Relaxed point defects in ThBaP2 (R-3m)

Each is one defect in a periodic cell, named by the atoms that it adds and removes. Nearby atoms may have rearranged, and its site needn't be the most stable one. Unless it was free, the lattice is the bulk crystal's, which may come from another functional.

P in place of one Ba atom (Ba11P25Th12, charge -2, atomic moments summing to 0.5 μB), loosely relaxed in r2SCAN:
48
Lattice="-8.6685 2.5024 -7.39 -2.1671 -8.7583 -7.39 -10.8356 1.2512 7.39" pbc="T T T"
Ba -10.849 -3.738 -11.107
P -10.845 -6.269 -9
P -6.478 -6.263 -9.003
P -13.039 -2.518 -8.998
P -8.654 -2.5 -8.994
Th -17.382 -4.985 -7.421
Th -12.99 -5.027 -7.412
Th -8.701 -5.036 -7.415
Th -4.333 -5.034 -7.391
Th -10.833 -1.27 -7.434
Th -6.515 -1.312 -7.354
P -8.624 -7.537 -5.995
P -10.842 -3.729 -5.981
P -4.336 -7.527 -5.852
P -15.171 -3.775 -5.874
P -6.507 -3.776 -5.853
P -13.003 -0.006 -5.866
P -19.504 -3.758 -5.777
P -8.692 -0.026 -5.829
Ba -14.995 -6.259 -3.725
Ba -6.641 -6.279 -3.732
Ba -12.976 -2.583 -3.715
Ba -8.75 -2.614 -3.734
Ba -17.316 -2.497 -3.691
Ba -4.335 -2.508 -3.713
Ba -10.854 1.237 -3.73
Ba -6.486 1.218 -3.73
Ba -15.214 1.32 -3.746
P -10.994 -6.992 -2.207
P -15.169 -1.26 -1.597
P -10.84 -1.29 -1.601
P -6.522 -1.283 -1.605
P -2.123 -1.243 -1.602
P -13.063 2.521 -1.6
P -8.639 -4.968 -1.501
P -13.053 -4.875 -1.521
P -17.287 2.247 -1.5
Th -13.008 -0.005 -0.052
Th -4.337 -0.009 -0.057
Th -12.941 -7.486 -0.039
Th -10.856 -3.78 -0.036
Th -6.493 -3.757 -0.018
Th -8.679 0.009 -0.022
P -10.872 1.225 1.388
P -8.672 -2.493 1.522
P -12.988 -2.488 1.565
P -15.149 1.243 1.554
Ba -10.768 -1.136 3.644

P in place of one Th atom (Ba12P25Th11, charge +1), loosely relaxed in r2SCAN:
48
Lattice="-8.6685 2.5024 -7.39 -2.1671 -8.7583 -7.39 -10.8356 1.2512 7.39" pbc="T T T"
Ba -10.754 -3.822 -11.117
P -12.992 -2.527 -8.996
P -10.81 -6.255 -8.913
P -6.488 -6.273 -8.913
P -8.668 -2.492 -8.921
Th -17.403 -4.999 -7.361
Th -13.012 -5.034 -7.366
Th -8.646 -4.995 -7.374
Th -10.911 -1.418 -7.404
Th -15.194 -1.271 -7.392
P -9.826 1.814 -6.982
P -4.175 -7.791 -5.969
P -8.831 0.248 -5.958
P -15.112 -3.746 -5.861
P -12.99 -0.004 -5.92
P -8.645 -7.487 -5.819
P -10.801 -3.759 -5.814
P -6.441 -3.732 -5.846
P -19.273 -3.628 -5.735
Ba -6.519 -6.26 -3.66
Ba -15.126 -6.177 -3.659
Ba -17.254 -2.467 -3.685
Ba -12.988 -2.456 -3.695
Ba -8.675 -2.528 -3.663
Ba -4.333 -2.511 -3.733
Ba -15.118 1.228 -3.701
Ba -6.509 1.346 -3.731
Ba -10.899 1.21 -3.558
Ba -10.92 -6.315 -3.527
P -8.647 -5.002 -1.614
P -13.031 -4.767 -1.623
P -6.506 -1.242 -1.609
P -17.135 2.347 -1.618
P -15.11 -1.224 -1.515
P -10.797 -1.237 -1.525
P -12.968 2.514 -1.523
P -2.07 -1.208 -1.431
Th -15.087 -3.717 -0.086
Th -17.26 0.039 -0.083
Th -10.858 -3.825 0.023
Th -8.69 -0.008 0.03
Th -4.506 0 -0.01
Th -12.974 0.005 0.059
P -8.631 -2.477 1.529
P -12.996 -2.515 1.599
P -15.169 1.245 1.596
P -10.819 1.252 1.592
Ba -10.736 -1.261 3.73

P in place of one Th atom (Ba12P25Th11, charge +3, atomic moments summing to 0.9 μB), loosely relaxed in r2SCAN:
48
Lattice="-8.6685 2.5024 -7.39 -2.1671 -8.7583 -7.39 -10.8356 1.2512 7.39" pbc="T T T"
Ba -10.768 -3.791 -11.091
P -12.98 -2.526 -8.981
P -10.82 -6.255 -8.918
P -6.487 -6.272 -8.89
P -8.672 -2.496 -8.888
Th -17.313 -5.009 -7.381
Th -13.007 -5.04 -7.361
Th -8.661 -5.013 -7.374
Th -10.92 -1.408 -7.39
Th -15.171 -1.265 -7.399
P -9.828 1.82 -7.019
P -4.104 -7.771 -6.019
P -8.778 0.307 -6.016
P -12.99 0.001 -5.871
P -8.641 -7.5 -5.815
P -19.32 -3.66 -5.79
P -15.138 -3.743 -5.845
P -10.802 -3.75 -5.816
P -6.453 -3.733 -5.829
Ba -15.16 -6.196 -3.679
Ba -17.301 -2.486 -3.666
Ba -12.984 -2.468 -3.725
Ba -4.326 -2.506 -3.708
Ba -15.126 1.236 -3.72
Ba -6.494 1.313 -3.699
Ba -10.853 -6.276 -3.609
Ba -6.531 -6.248 -3.643
Ba -8.671 -2.543 -3.644
Ba -10.879 1.216 -3.578
P -8.645 -4.998 -1.571
P -13 -4.813 -1.605
P -6.498 -1.24 -1.589
P -17.163 2.398 -1.599
P -15.145 -1.25 -1.532
P -10.809 -1.24 -1.534
P -12.967 2.505 -1.533
P -2.069 -1.206 -1.442
Th -15.152 -3.7 -0.028
Th -10.818 -3.744 0.013
Th -17.273 -0.022 -0.034
Th -12.974 0.007 0.049
Th -8.694 0.003 0.024
Th -4.503 -0.006 -0.002
P -8.633 -2.494 1.54
P -13.008 -2.519 1.573
P -15.177 1.238 1.571
P -10.828 1.245 1.599
Ba -10.768 -1.288 3.713

P in place of one Th atom (Ba12P25Th11, charge -1), loosely relaxed in r2SCAN:
48
Lattice="-8.6685 2.5024 -7.39 -2.1671 -8.7583 -7.39 -10.8356 1.2512 7.39" pbc="T T T"
Ba -10.778 -3.821 -11.143
P -13.01 -2.544 -8.972
P -10.817 -6.254 -8.93
P -6.501 -6.268 -8.926
P -8.67 -2.509 -8.926
Th -17.397 -5.001 -7.363
Th -13.002 -5.023 -7.375
Th -8.656 -5.006 -7.359
Th -15.185 -1.267 -7.394
Th -10.869 -1.311 -7.384
P -9.486 2.013 -7.178
P -4.272 -7.751 -5.946
P -15.123 -3.755 -5.851
P -13.008 -0.013 -5.875
P -8.843 0.162 -5.939
P -8.674 -7.499 -5.827
P -10.823 -3.777 -5.826
P -6.455 -3.74 -5.818
P -19.275 -3.635 -5.726
Ba -6.493 -6.297 -3.691
Ba -17.254 -2.465 -3.672
Ba -12.996 -2.461 -3.685
Ba -8.69 -2.486 -3.696
Ba -4.312 -2.497 -3.673
Ba -15.121 1.225 -3.69
Ba -10.86 1.232 -3.651
Ba -6.521 1.32 -3.749
Ba -10.903 -6.306 -3.561
Ba -15.122 -6.216 -3.633
P -8.659 -5.008 -1.605
P -13.025 -4.786 -1.618
P -6.534 -1.251 -1.584
P -17.145 2.355 -1.616
P -15.136 -1.238 -1.501
P -10.821 -1.239 -1.521
P -12.975 2.494 -1.52
P -2.177 -1.265 -1.439
Th -15.097 -3.76 -0.047
Th -10.855 -3.822 0.028
Th -17.297 0.049 -0.042
Th -12.978 0.003 0.039
Th -8.674 -0.003 0.015
Th -4.397 -0.014 0.009
P -8.64 -2.477 1.54
P -13 -2.512 1.609
P -15.168 1.243 1.607
P -10.834 1.242 1.594
Ba -10.772 -1.243 3.759

P in place of one Th atom (Ba12P25Th11, charge +2, atomic moments summing to 0.4 μB), relaxed in r2SCAN:
48
Lattice="-8.6685 2.5024 -7.39 -2.1671 -8.7583 -7.39 -10.8356 1.2512 7.39" pbc="T T T"
Ba -10.775 -3.781 -11.083
P -12.991 -2.52 -8.986
P -10.814 -6.251 -8.917
P -6.486 -6.282 -8.907
P -8.677 -2.489 -8.905
Th -17.33 -5.036 -7.428
Th -13.011 -5.036 -7.361
Th -8.64 -5.001 -7.375
Th -10.923 -1.411 -7.389
Th -15.188 -1.273 -7.393
P -9.828 1.818 -6.986
P -4.142 -7.787 -5.977
P -8.812 0.279 -5.972
P -12.991 0.002 -5.9
P -8.646 -7.492 -5.818
P -15.152 -3.75 -5.847
P -10.8 -3.758 -5.821
P -19.31 -3.655 -5.773
P -6.452 -3.735 -5.83
Ba -6.524 -6.259 -3.662
Ba -15.134 -6.194 -3.66
Ba -17.292 -2.483 -3.656
Ba -12.983 -2.456 -3.711
Ba -8.678 -2.533 -3.663
Ba -4.324 -2.506 -3.741
Ba -15.119 1.229 -3.709
Ba -6.49 1.301 -3.692
Ba -10.889 1.212 -3.572
Ba -10.901 -6.301 -3.543
P -8.641 -4.997 -1.597
P -13.006 -4.766 -1.595
P -6.499 -1.25 -1.596
P -17.128 2.373 -1.589
P -15.132 -1.24 -1.529
P -10.804 -1.217 -1.536
P -12.949 2.498 -1.539
P -2.059 -1.2 -1.422
Th -15.108 -3.711 -0.066
Th -17.259 0.016 -0.065
Th -10.854 -3.749 -0.037
Th -8.69 -0.002 0.026
Th -4.507 -0.007 0.001
Th -12.977 0.007 0.052
P -8.648 -2.504 1.538
P -12.99 -2.517 1.578
P -10.822 1.248 1.593
P -15.168 1.255 1.579
Ba -10.755 -1.268 3.73

Ba in place of one P atom (Ba13P23Th12, charge +5), relaxed in r2SCAN:
48
Lattice="-8.6685 2.5024 -7.39 -2.1671 -8.7583 -7.39 -10.8356 1.2512 7.39" pbc="T T T"
Ba -10.851 -3.587 -11.306
P -13.008 -2.611 -8.959
P -6.612 -6.25 -8.915
P -8.687 -2.604 -8.91
Ba -10.718 -6.268 -8.516
Th -17.428 -4.998 -7.471
Th -10.842 -1.304 -7.444
Th -13.412 -4.804 -7.164
Th -8.211 -4.75 -7.083
P -8.823 -7.438 -6.063
P -10.833 -3.944 -6.085
P -4.353 -7.506 -5.879
P -13.043 -0.037 -5.919
P -8.672 -0.036 -5.874
P -19.544 -3.79 -5.849
P -15.358 -3.67 -5.749
P -6.253 -3.615 -5.717
Ba -6.342 1.129 -3.933
Ba -10.979 1.166 -3.939
Ba -10.845 -6.264 -3.778
Ba -15.179 -6.289 -3.68
Ba -6.48 -6.291 -3.706
Ba -12.991 -2.504 -3.703
Ba -8.677 -2.481 -3.694
Ba -4.251 -2.468 -3.664
Ba -15.154 1.235 -3.697
Ba -17.416 -2.573 -3.608
P -13.011 -5.029 -1.607
P -8.675 -5.023 -1.603
P -15.142 -1.254 -1.588
P -2.182 -1.269 -1.553
P -10.76 -1.221 -1.571
P -6.602 -1.199 -1.559
P -17.351 2.497 -1.612
P -12.935 2.533 -1.576
Th -10.864 -3.86 -0.082
Th -6.516 -3.781 -0.078
Th -15.073 -3.744 -0.069
Th -12.957 0.013 -0.08
Th -17.263 0.065 -0.074
Th -4.376 0.009 -0.048
Th -0.039 -0.036 -0.032
Th -8.7 -0.5 0.257
P -10.697 1.318 1.34
P -12.964 -2.48 1.482
P -15.11 1.254 1.48
P -8.681 -2.755 1.655
Ba -10.863 -1.266 3.718

Ba in place of one Th atom (Ba13P24Th11, charge -2), relaxed in r2SCAN:
48
Lattice="-8.6685 2.5024 -7.39 -2.1671 -8.7583 -7.39 -10.8356 1.2512 7.39" pbc="T T T"
Ba -10.843 -3.763 -11.107
P -10.831 -6.259 -8.962
P -6.507 -6.263 -8.957
P -8.673 -2.509 -8.963
P -13.026 -2.534 -8.937
Th -17.351 -5.012 -7.373
Th -13.002 -5.012 -7.393
Th -8.678 -5.009 -7.4
Th -10.825 -1.246 -7.409
Th -6.512 -1.24 -7.389
Ba -8.667 2.496 -7.392
P -8.697 -7.496 -5.855
P -10.839 -3.785 -5.852
P -6.516 -3.767 -5.872
P -12.985 0.001 -5.864
P -15.132 -3.75 -5.846
P -4.525 -7.41 -5.743
P -19.318 -3.649 -5.727
P -8.677 -0.218 -5.739
Ba -15.165 -6.252 -3.675
Ba -10.859 -6.27 -3.668
Ba -6.558 -6.246 -3.68
Ba -8.684 -2.564 -3.682
Ba -17.275 -2.472 -3.671
Ba -12.99 -2.45 -3.707
Ba -4.399 -2.545 -3.72
Ba -15.112 1.235 -3.716
Ba -6.507 1.246 -3.721
Ba -10.815 1.262 -3.722
P -12.997 -4.797 -1.651
P -2.357 -1.359 -1.665
P -17.144 2.398 -1.653
P -6.54 -1.258 -1.551
P -8.683 -5.016 -1.525
P -15.158 -1.243 -1.522
P -10.833 -1.226 -1.541
P -12.978 2.486 -1.537
Th -15.162 -3.767 -0.002
Th -10.849 -3.764 0.013
Th -6.501 -3.753 -0.002
Th -12.995 -0.002 0.006
Th -8.67 -0.002 -0.001
Th -4.326 -0.001 -0.013
P -8.648 -2.48 1.546
P -12.997 -2.503 1.571
P -15.162 1.246 1.568
P -10.839 1.246 1.569
Ba -10.831 -1.247 3.718

Th in place of one P atom (Ba12P23Th13, charge +1), relaxed in r2SCAN:
48
Lattice="-8.6685 2.5024 -7.39 -2.1671 -8.7583 -7.39 -10.8356 1.2512 7.39" pbc="T T T"
Ba -10.838 -3.729 -11.136
P -13.031 -2.457 -9.074
P -6.408 -6.262 -9.04
P -8.619 -2.423 -9.039
Th -13.363 -4.806 -7.514
Th -8.281 -4.784 -7.536
Th -10.837 -1.233 -7.468
Th -17.41 -5.006 -7.432
Th -10.803 -6.256 -7.009
P -8.663 -7.524 -5.882
P -4.344 -7.508 -5.866
P -10.852 -3.754 -5.909
P -15.258 -3.698 -5.878
P -6.413 -3.689 -5.866
P -12.997 0.002 -5.899
P -8.682 -0.003 -5.865
P -19.543 -3.775 -5.844
Ba -15.14 -6.258 -3.757
Ba -6.544 -6.23 -3.795
Ba -13.014 -2.516 -3.766
Ba -8.678 -2.55 -3.792
Ba -4.281 -2.467 -3.767
Ba -10.859 1.243 -3.751
Ba -15.189 1.251 -3.766
Ba -17.316 -2.493 -3.723
Ba -6.491 1.243 -3.745
Ba -10.831 -6.255 -3.558
P -10.891 -1.342 -1.656
P -6.477 -1.301 -1.691
P -13.102 2.503 -1.65
P -13.009 -5.032 -1.589
P -8.672 -5.006 -1.562
P -2.167 -1.253 -1.593
P -15.159 -1.25 -1.609
P -17.365 2.511 -1.591
Th -15.09 -3.75 -0.056
Th -6.492 -3.745 -0.095
Th -8.682 -0.428 -0.124
Th -13.011 0 -0.095
Th -4.33 -0.003 -0.082
Th -17.295 0.073 -0.055
Th -10.876 -3.814 -0.042
Th -0.036 -0.017 -0.019
P -10.831 1.25 1.449
P -8.666 -2.604 1.528
P -12.985 -2.483 1.506
P -15.146 1.265 1.51
Ba -10.835 -1.228 3.631

Th in place of one P atom (Ba12P23Th13, charge +3), loosely relaxed in r2SCAN:
48
Lattice="-8.6685 2.5024 -7.39 -2.1671 -8.7583 -7.39 -10.8356 1.2512 7.39" pbc="T T T"
Ba -10.865 -3.688 -11.194
P -6.47 -6.251 -8.966
P -13.012 -2.504 -9.007
P -8.667 -2.518 -8.955
Th -10.699 -6.143 -7.654
Th -17.445 -5.007 -7.44
Th -13.461 -4.789 -7.37
Th -10.847 -1.251 -7.442
Th -8.132 -4.714 -7.227
P -8.805 -7.436 -6.057
P -10.845 -3.881 -6.026
P -4.352 -7.495 -5.878
P -13.007 0.001 -5.908
P -8.667 -0.024 -5.879
P -19.56 -3.776 -5.839
P -15.34 -3.667 -5.792
P -6.24 -3.606 -5.735
Ba -15.193 1.247 -3.753
Ba -10.914 1.209 -3.759
Ba -6.467 1.199 -3.784
Ba -15.176 -6.263 -3.717
Ba -10.847 -6.258 -3.683
Ba -6.512 -6.282 -3.738
Ba -17.398 -2.523 -3.66
Ba -13.029 -2.512 -3.746
Ba -8.69 -2.508 -3.737
Ba -4.221 -2.45 -3.699
P -13.003 -5.045 -1.623
P -8.68 -5.023 -1.598
P -10.914 -1.354 -1.625
P -6.468 -1.297 -1.642
P -15.165 -1.242 -1.602
P -2.152 -1.249 -1.567
P -17.378 2.512 -1.626
P -13.131 2.497 -1.614
Th -15.059 -3.757 -0.058
Th -10.875 -3.829 -0.065
Th -6.524 -3.752 -0.101
Th -13.009 -0.005 -0.107
Th -4.331 -0.01 -0.068
Th -17.277 0.105 -0.05
Th -8.688 -0.47 -0.049
Th -0.035 -0.023 -0.004
P -10.635 1.351 1.213
P -12.97 -2.485 1.507
P -15.134 1.266 1.52
P -8.669 -2.645 1.584
Ba -10.846 -1.248 3.654

Th in place of one P atom (Ba12P23Th13, charge +5, atomic moments summing to 0.9 μB), loosely relaxed in r2SCAN:
48
Lattice="-8.6685 2.5024 -7.39 -2.1671 -8.7583 -7.39 -10.8356 1.2512 7.39" pbc="T T T"
Ba -10.863 -3.702 -11.191
P -6.424 -6.258 -8.953
P -13.003 -2.526 -8.988
P -8.671 -2.5 -8.954
Th -10.834 -6.136 -7.569
Th -17.479 -4.991 -7.45
Th -10.826 -1.234 -7.441
Th -13.568 -4.756 -7.341
Th -8.086 -4.686 -7.296
P -8.843 -7.401 -6.15
P -10.833 -3.877 -6.047
P -4.362 -7.503 -5.896
P -13.006 0.002 -5.914
P -8.67 -0.021 -5.89
P -19.555 -3.773 -5.842
P -15.4 -3.647 -5.77
P -6.233 -3.612 -5.763
Ba -8.664 -2.504 -3.759
Ba -15.19 1.232 -3.751
Ba -10.879 1.246 -3.774
Ba -6.462 1.216 -3.762
Ba -15.163 -6.272 -3.715
Ba -10.834 -6.268 -3.663
Ba -6.497 -6.272 -3.742
Ba -13.035 -2.497 -3.743
Ba -4.217 -2.455 -3.708
Ba -17.403 -2.53 -3.633
P -12.994 -5.039 -1.629
P -8.66 -5.005 -1.605
P -10.86 -1.32 -1.623
P -6.483 -1.29 -1.618
P -2.157 -1.251 -1.571
P -15.171 -1.238 -1.598
P -17.381 2.505 -1.628
P -13.129 2.506 -1.615
Th -10.884 -3.884 -0.067
Th -15.02 -3.757 -0.063
Th -6.5 -3.756 -0.091
Th -13.033 -0.018 -0.11
Th -4.299 -0.01 -0.074
Th -8.699 -0.594 -0.008
Th -0.024 -0.022 -0.011
Th -17.261 0.13 -0.044
P -10.664 1.328 1.237
P -12.942 -2.481 1.489
P -15.114 1.28 1.501
P -8.677 -2.702 1.601
Ba -10.851 -1.247 3.668

Th in place of one P atom (Ba12P23Th13, charge +7), loosely relaxed in r2SCAN:
48
Lattice="-8.6685 2.5024 -7.39 -2.1671 -8.7583 -7.39 -10.8356 1.2512 7.39" pbc="T T T"
Ba -10.852 -3.635 -11.255
P -13.011 -2.578 -8.985
P -6.514 -6.245 -8.932
P -8.677 -2.523 -8.93
Th -10.81 -6.22 -7.687
Th -17.482 -4.983 -7.46
Th -10.832 -1.235 -7.461
Th -13.594 -4.715 -7.251
Th -8.071 -4.662 -7.22
P -8.891 -7.382 -6.188
P -10.844 -3.999 -6.163
P -4.369 -7.5 -5.898
P -13.012 -0.005 -5.924
P -8.679 -0.031 -5.893
P -19.557 -3.784 -5.847
P -15.423 -3.623 -5.732
P -6.209 -3.593 -5.738
Ba -10.925 1.204 -3.877
Ba -6.405 1.177 -3.858
Ba -15.177 -6.272 -3.694
Ba -10.829 -6.256 -3.667
Ba -6.501 -6.268 -3.74
Ba -13.021 -2.488 -3.716
Ba -8.678 -2.501 -3.747
Ba -4.223 -2.444 -3.688
Ba -15.17 1.231 -3.722
Ba -17.431 -2.549 -3.606
P -12.996 -5.037 -1.638
P -8.66 -4.999 -1.603
P -10.804 -1.262 -1.612
P -2.176 -1.256 -1.567
P -15.144 -1.231 -1.594
P -6.562 -1.238 -1.601
P -17.362 2.518 -1.637
P -12.998 2.536 -1.606
Th -10.888 -3.885 -0.071
Th -6.504 -3.757 -0.084
Th -15.019 -3.745 -0.067
Th -12.999 -0.001 -0.102
Th -4.319 -0.006 -0.076
Th -17.257 0.122 -0.06
Th -0.037 -0.022 -0.022
Th -8.707 -0.64 0.122
P -10.61 1.385 1.221
P -12.938 -2.462 1.485
P -15.103 1.285 1.485
P -8.679 -2.769 1.649
Ba -10.853 -1.246 3.692

Th in place of one P atom (Ba12P23Th13, charge +2, atomic moments summing to 0.6 μB), relaxed in r2SCAN:
48
Lattice="-8.6685 2.5024 -7.39 -2.1671 -8.7583 -7.39 -10.8356 1.2512 7.39" pbc="T T T"
Ba -10.83 -3.736 -11.128
P -13.03 -2.464 -9.065
P -6.402 -6.273 -9.049
P -8.621 -2.421 -9.022
Th -13.412 -4.8 -7.512
Th -8.251 -4.789 -7.544
Th -10.838 -1.222 -7.474
Th -17.42 -5.008 -7.422
Th -10.801 -6.235 -7.002
P -8.655 -7.501 -5.939
P -4.34 -7.502 -5.858
P -10.87 -3.76 -5.901
P -15.267 -3.685 -5.864
P -6.403 -3.683 -5.87
P -12.995 0.008 -5.9
P -8.685 -0.011 -5.877
P -19.537 -3.771 -5.846
Ba -15.14 -6.266 -3.757
Ba -6.546 -6.231 -3.795
Ba -8.674 -2.558 -3.787
Ba -13.014 -2.503 -3.76
Ba -4.278 -2.466 -3.763
Ba -15.196 1.242 -3.762
Ba -10.861 1.239 -3.757
Ba -17.327 -2.495 -3.717
Ba -6.493 1.234 -3.75
Ba -10.839 -6.262 -3.543
P -6.478 -1.301 -1.677
P -13.1 2.498 -1.658
P -13.009 -5.03 -1.592
P -8.67 -5.015 -1.564
P -15.163 -1.253 -1.606
P -10.883 -1.335 -1.643
P -2.158 -1.254 -1.599
P -17.366 2.517 -1.588
Th -15.083 -3.759 -0.053
Th -6.486 -3.749 -0.097
Th -8.691 -0.437 -0.125
Th -13.026 -0.006 -0.095
Th -4.306 -0.008 -0.083
Th -17.287 0.075 -0.051
Th -10.88 -3.823 -0.049
Th -0.041 -0.017 -0.01
P -10.837 1.278 1.423
P -8.663 -2.6 1.52
P -12.982 -2.487 1.508
P -15.141 1.267 1.509
Ba -10.827 -1.23 3.629

Th in place of one P atom (Ba12P23Th13, charge +4, atomic moments summing to 1.4 μB), relaxed in r2SCAN:
48
Lattice="-8.6685 2.5024 -7.39 -2.1671 -8.7583 -7.39 -10.8356 1.2512 7.39" pbc="T T T"
Ba -10.842 -3.718 -11.135
P -6.398 -6.267 -8.981
P -13.028 -2.48 -9.011
P -8.629 -2.405 -8.978
Th -10.784 -6.224 -7.479
Th -10.832 -1.219 -7.457
Th -17.455 -4.999 -7.439
Th -13.498 -4.767 -7.395
Th -8.165 -4.716 -7.401
P -8.764 -7.451 -6.065
P -10.838 -3.866 -6.059
P -4.349 -7.503 -5.866
P -12.996 0.008 -5.904
P -8.672 -0.011 -5.87
P -19.547 -3.78 -5.842
P -15.339 -3.665 -5.797
P -6.306 -3.642 -5.805
Ba -6.529 -6.254 -3.766
Ba -8.681 -2.524 -3.768
Ba -10.879 1.227 -3.756
Ba -15.157 -6.278 -3.731
Ba -10.835 -6.255 -3.66
Ba -17.382 -2.524 -3.661
Ba -13.022 -2.501 -3.749
Ba -4.254 -2.456 -3.726
Ba -15.185 1.234 -3.746
Ba -6.473 1.224 -3.743
P -12.998 -5.039 -1.62
P -8.674 -5.006 -1.589
P -10.879 -1.345 -1.623
P -6.495 -1.287 -1.619
P -15.16 -1.247 -1.607
P -2.156 -1.246 -1.587
P -17.368 2.526 -1.616
P -13.103 2.515 -1.625
Th -6.499 -3.756 -0.092
Th -13.03 -0.013 -0.104
Th -4.301 -0.01 -0.072
Th -10.892 -3.857 -0.049
Th -15.05 -3.758 -0.047
Th -8.712 -0.541 -0.008
Th -0.036 -0.016 -0.003
Th -17.279 0.103 -0.048
P -10.721 1.32 1.276
P -12.962 -2.48 1.506
P -15.13 1.277 1.507
P -8.672 -2.688 1.59
Ba -10.847 -1.228 3.656

Th in place of one P atom (Ba12P23Th13, charge +6, atomic moments summing to 0.3 μB), loosely relaxed in r2SCAN:
48
Lattice="-8.6685 2.5024 -7.39 -2.1671 -8.7583 -7.39 -10.8356 1.2512 7.39" pbc="T T T"
Ba -10.865 -3.71 -11.203
P -13.018 -2.533 -8.993
P -6.545 -6.233 -8.925
P -8.667 -2.543 -8.926
Th -10.706 -6.188 -7.649
Th -17.483 -4.992 -7.463
Th -10.834 -1.226 -7.459
Th -13.564 -4.747 -7.348
Th -8.045 -4.641 -7.172
P -8.833 -7.415 -6.128
P -10.839 -3.942 -6.134
P -4.374 -7.49 -5.905
P -19.561 -3.784 -5.856
P -13.005 -0.003 -5.912
P -8.679 -0.043 -5.902
P -15.38 -3.661 -5.775
P -6.176 -3.566 -5.718
Ba -10.854 1.244 -3.787
Ba -6.478 1.203 -3.818
Ba -15.186 -6.262 -3.702
Ba -10.848 -6.261 -3.68
Ba -6.501 -6.265 -3.74
Ba -13.029 -2.502 -3.732
Ba -8.676 -2.496 -3.738
Ba -4.207 -2.431 -3.681
Ba -15.182 1.229 -3.736
Ba -17.417 -2.55 -3.631
P -13.012 -5.047 -1.636
P -8.666 -5.003 -1.611
P -10.859 -1.329 -1.617
P -15.161 -1.243 -1.606
P -6.532 -1.246 -1.606
P -2.163 -1.245 -1.573
P -17.379 2.517 -1.64
P -13.083 2.524 -1.616
Th -10.895 -3.883 -0.074
Th -6.509 -3.754 -0.076
Th -15.015 -3.745 -0.059
Th -13.021 -0.012 -0.111
Th -4.315 -0.011 -0.065
Th -17.254 0.134 -0.057
Th -8.726 -0.618 0.036
Th -0.044 -0.027 -0.011
P -10.604 1.383 1.167
P -12.947 -2.474 1.498
P -15.115 1.284 1.497
P -8.695 -2.728 1.619
Ba -10.854 -1.257 3.689

Th in place of one Ba atom (Ba11P24Th13, charge +2), relaxed in r2SCAN:
48
Lattice="-8.6685 2.5024 -7.39 -2.1671 -8.7583 -7.39 -10.8356 1.2512 7.39" pbc="T T T"
Ba -10.837 -3.759 -11.085
P -10.829 -6.257 -8.912
P -6.523 -6.274 -8.896
P -12.986 -2.507 -8.893
P -8.69 -2.511 -8.902
Th -17.337 -4.998 -7.421
Th -12.995 -5.009 -7.365
Th -8.67 -5.004 -7.367
Th -10.831 -1.24 -7.382
P -4.309 -7.491 -5.893
P -19.506 -3.754 -5.872
P -15.198 -3.735 -5.882
P -6.469 -3.738 -5.87
P -13.001 -0.005 -5.861
P -8.64 0.008 -5.891
P -8.822 -7.414 -5.629
P -10.83 -3.933 -5.628
Ba -15.205 -6.252 -3.701
Th -10.838 -6.257 -3.697
Ba -6.454 -6.262 -3.697
Ba -17.346 -2.514 -3.715
Ba -13.019 -2.477 -3.697
Ba -8.649 -2.467 -3.696
Ba -4.332 -2.506 -3.7
Ba -15.151 1.219 -3.701
Ba -10.817 1.262 -3.683
Ba -6.501 1.251 -3.7
P -12.85 -5.095 -1.762
P -8.818 -5.095 -1.774
P -17.335 2.68 -1.766
P -15.165 -1.251 -1.536
P -2.195 -1.271 -1.527
P -10.835 -1.212 -1.516
P -6.494 -1.234 -1.505
P -12.969 2.482 -1.514
Th -10.829 -3.759 -0.036
Th -15.18 -3.748 -0.016
Th -6.491 -3.749 -0.005
Th -17.335 -0.019 -0.013
Th -13.011 -0.009 -0.001
Th -8.667 0.001 0.026
Th -4.318 -0.01 0.009
P -13.002 -2.524 1.498
P -8.666 -2.543 1.509
P -15.183 1.257 1.498
P -10.675 1.341 1.762
Ba -10.848 -1.283 3.688
Th -10.83 1.252 7.359
